Relaxed point defects in Ti2Mo2C3 (C2/m)

Each is one defect in a periodic cell, named by the atoms that it adds and removes. Nearby atoms may have rearranged, and its site needn't be the most stable one. Unless it was free, the lattice is the bulk crystal's, which may come from another functional.

Be in place of one C atom (BeC29Mo20Ti20), relaxed in r2SCAN:
70
Lattice="-3.9902 7.6135 -5.1631 -3.9902 -7.6135 -5.1631 -10.0712 0 0.0068" pbc="T T T"
Ti -14.414 0 -9.688
C -15.795 -1.519 -9.056
C -10.762 0 -9.052
C -15.795 1.519 -9.056
Mo -7.049 0 -8.519
Mo -12.06 -1.521 -8.441
Mo -12.06 1.521 -8.441
Mo -15.013 -4.583 -7.034
Mo -9.989 -3.049 -7.041
Mo -14.988 -1.603 -7.045
Mo -9.973 0 -7.032
Mo -14.988 1.603 -7.045
Mo -9.989 3.049 -7.041
Mo -15.013 4.583 -7.034
Be -6.254 0 -6.456
C -11.285 -4.573 -6.428
C -6.246 -3.059 -6.435
C -11.284 -1.522 -6.427
C -11.284 1.522 -6.427
C -6.246 3.059 -6.435
C -11.285 4.573 -6.428
Ti -12.668 -6.085 -5.814
Ti -7.639 -4.584 -5.794
Ti -12.669 -3.052 -5.79
Ti -7.706 -1.598 -5.772
Ti -12.678 0 -5.787
Ti -7.706 1.598 -5.772
Ti -12.669 3.052 -5.79
Ti -7.639 4.584 -5.794
Ti -12.668 6.085 -5.814
C -9.026 -6.095 -5.155
C -14.06 -4.573 -5.156
C -14.057 -1.531 -5.16
C -9.027 0 -5.158
C -14.057 1.531 -5.16
C -14.06 4.573 -5.156
C -9.026 6.095 -5.155
C -9.032 -3.062 -5.149
C -9.032 3.062 -5.149
Ti -5.384 -6.091 -4.527
Ti -10.417 -4.572 -4.525
Ti -5.377 -3.047 -4.526
Ti -10.423 -1.525 -4.52
Ti -10.423 1.525 -4.52
Ti -5.377 3.047 -4.526
Ti -10.417 4.572 -4.525
Ti -5.384 6.091 -4.527
Ti -5.312 0 -4.427
C -6.765 -4.571 -3.89
C -11.799 -3.051 -3.888
C -6.766 -1.535 -3.887
C -11.802 0 -3.889
C -6.766 1.535 -3.887
C -11.799 3.051 -3.888
C -6.765 4.571 -3.89
Mo -3.036 -4.575 -3.29
Mo -8.064 -3.057 -3.275
Mo -3.017 -1.529 -3.281
Mo -8.046 0 -3.31
Mo -3.017 1.529 -3.281
Mo -8.064 3.057 -3.275
Mo -3.036 4.575 -3.29
Mo -5.987 -1.519 -1.87
Mo -11.029 0 -1.877
Mo -5.987 1.519 -1.87
C -2.262 -1.519 -1.265
C -7.294 0 -1.273
C -2.262 1.519 -1.265
Ti -3.647 0 -0.628
C -10.074 0 -0.014
